Relaxed point defects in CaGeO3 (Pnma)

Each is one defect in a periodic cell, named by the atoms that it adds and removes. Nearby atoms may have rearranged, and its site needn't be the most stable one. Unless it was free, the lattice is the bulk crystal's, which may come from another functional.

One interstitial Ni atom (Ca16Ge16NiO48, charge +1, atomic moments summing to 1 μB), loosely relaxed in r2SCAN:
81
Lattice="0 0 10.5217 -5.2855 -7.4486 5.2608 5.2855 -7.4486 5.2608" pbc="T T T"
Ca -0.11 -1.798 2.62
O 1.196 -3.436 3.769
O -1.338 -3.324 3.967
O -0.118 -5.576 4.89
Ca -2.537 -6.049 5.247
Ge 0.059 -3.722 5.236
Ge 0.028 -7.453 5.27
Ge 5.262 -7.446 5.265
Ca 2.849 -5.558 5.307
Ni -2.63 -3.715 5.269
O 0.051 -1.852 5.645
O 1.5 -7.131 6.382
O 1.487 -3.991 6.401
O -3.86 -7.292 6.505
O 4.114 -7.143 6.71
O -1.218 -3.98 6.69
O -1.137 -7.2 6.773
O -2.535 -9.317 7.548
O 2.708 -9.273 7.503
Ca 0.16 -5.562 7.834
Ge -2.613 -11.162 7.896
Ge -2.614 -7.465 7.944
Ge 2.64 -7.414 7.856
Ca -0.134 -9.317 7.966
Ca -0.193 -1.833 7.951
O -2.682 -5.607 8.297
O 2.561 -5.563 8.252
O 1.164 -7.679 9.027
O 1.135 -3.438 9.012
O 1.244 -10.9 9.109
O -4.087 -7.737 9.09
O 3.886 -7.587 9.295
O -1.461 -10.888 9.399
O -1.474 -7.749 9.418
O -1.484 -3.449 9.364
O -0.074 -5.58 10.139
O -0.025 -13.028 10.156
Ca -2.823 -9.322 10.493
Ge -5.236 -7.434 10.535
Ge -0.002 -7.427 10.53
Ge 0.011 -3.729 10.505
Ge -0.033 -11.158 10.564
Ca 2.564 -8.83 10.553
Ca -2.461 -5.585 10.592
Ca 2.867 -5.523 10.55
O 0.03 -1.861 10.838
O 0.145 -9.304 10.91
O 1.526 -3.963 11.644
O -3.771 -7.186 11.698
O 1.503 -7.093 11.669
O 1.365 -11.555 11.833
O -1.171 -11.444 12.031
O -1.11 -7.182 12.032
O 4.117 -7.201 11.985
O -1.126 -3.994 11.966
O -2.566 -9.313 12.791
O 2.667 -9.304 12.814
Ge -2.603 -7.463 13.139
Ca 0.182 -5.55 13.117
Ge -2.592 -3.696 13.095
Ca 0.136 -13.082 13.181
Ge -2.646 -11.165 13.165
Ge 2.62 -11.183 13.227
Ca -0.155 -9.329 13.204
Ge 2.63 -7.417 13.183
O -2.64 -5.575 13.507
O 2.592 -5.567 13.53
O -4.091 -7.679 14.337
O 1.135 -7.698 14.29
O 1.154 -10.885 14.355
O 3.797 -7.694 14.624
O -1.499 -10.917 14.677
O -1.477 -7.786 14.653
O -0.002 -13.019 15.484
Ca 2.488 -9.294 15.729
Ge 0.016 -11.151 15.816
Ca -2.84 -9.357 15.771
O 0.1 -9.3 16.183
O 1.511 -11.431 16.958
O -1.109 -11.441 17.309
Ca 0.219 -13.047 18.371

One interstitial Ni atom (Ca16Ge16NiO48, charge +3, atomic moments summing to 0.9 μB), loosely relaxed in r2SCAN:
81
Lattice="0 0 10.5217 -5.2855 -7.4486 5.2608 5.2855 -7.4486 5.2608" pbc="T T T"
Ca -0.096 -1.78 2.61
O 1.172 -3.436 3.749
O -1.42 -3.406 4.07
O -0.101 -5.575 4.89
Ca -2.529 -6.136 5.223
Ge 0.138 -3.74 5.239
Ge 5.265 -7.445 5.272
Ca 2.841 -5.594 5.312
Ni -2.629 -3.715 5.27
O 0.035 -1.88 5.626
O 1.5 -7.153 6.394
O 1.486 -4.016 6.425
O -3.871 -7.277 6.52
O -1.343 -3.997 6.557
O 4.105 -7.158 6.702
O -1.138 -7.211 6.762
O -2.548 -9.313 7.548
O 2.712 -9.299 7.537
Ca -0.138 -9.292 7.948
Ge -2.615 -7.466 7.937
Ge 2.642 -7.414 7.862
Ca 0.164 -5.588 7.853
Ca -0.149 -1.791 7.957
O -2.686 -5.581 8.262
O 2.576 -5.567 8.251
O 1.165 -7.669 9.037
O 1.133 -3.448 9.009
O -4.078 -7.722 9.097
O 1.37 -10.881 9.244
O 3.898 -7.606 9.279
O -1.458 -10.863 9.375
O -1.474 -7.726 9.406
O -1.453 -3.438 9.358
O -0.007 -13 10.176
O -0.091 -5.57 10.152
Ca -2.814 -9.286 10.487
Ge -5.239 -7.436 10.527
Ge -0.016 -7.415 10.53
Ca 2.862 -5.512 10.55
Ge 0.029 -3.727 10.51
Ge -0.11 -11.14 10.562
Ca 2.555 -8.743 10.577
Ca -2.484 -5.614 10.579
O 0.032 -1.858 10.835
O 0.127 -9.304 10.911
O 1.526 -3.964 11.643
O 1.447 -11.474 11.73
O -3.796 -7.201 11.713
O 1.485 -7.088 11.684
O -1.129 -7.18 12.024
O 4.093 -7.225 11.959
O -1.11 -3.976 11.997
O -1.145 -11.443 12.052
O -2.581 -9.321 12.791
O 2.678 -9.321 12.81
Ge -2.603 -3.713 13.03
Ge -2.605 -7.47 13.13
Ca 0.192 -5.573 13.108
Ca 0.123 -13.1 13.191
Ge -2.641 -11.168 13.184
Ca -0.166 -9.305 13.216
Ge 2.631 -7.409 13.191
Ge 2.63 -11.167 13.292
O -2.653 -5.558 13.513
O 2.608 -5.558 13.53
O 1.135 -10.905 14.324
O 1.155 -7.698 14.297
O -4.067 -7.655 14.362
O -1.459 -7.791 14.638
O 3.822 -7.677 14.608
O -1.5 -10.915 14.68
O -0.007 -13.022 15.486
Ca 2.51 -9.265 15.741
Ge -0.002 -11.153 15.811
Ca -2.837 -9.367 15.77
Ge 0.043 -7.465 15.791
O 0.117 -9.309 16.169
O 1.479 -11.443 16.964
O -1.106 -11.432 17.313
Ca 0.174 -13.089 18.366
Ge -2.618 -11.16 18.399
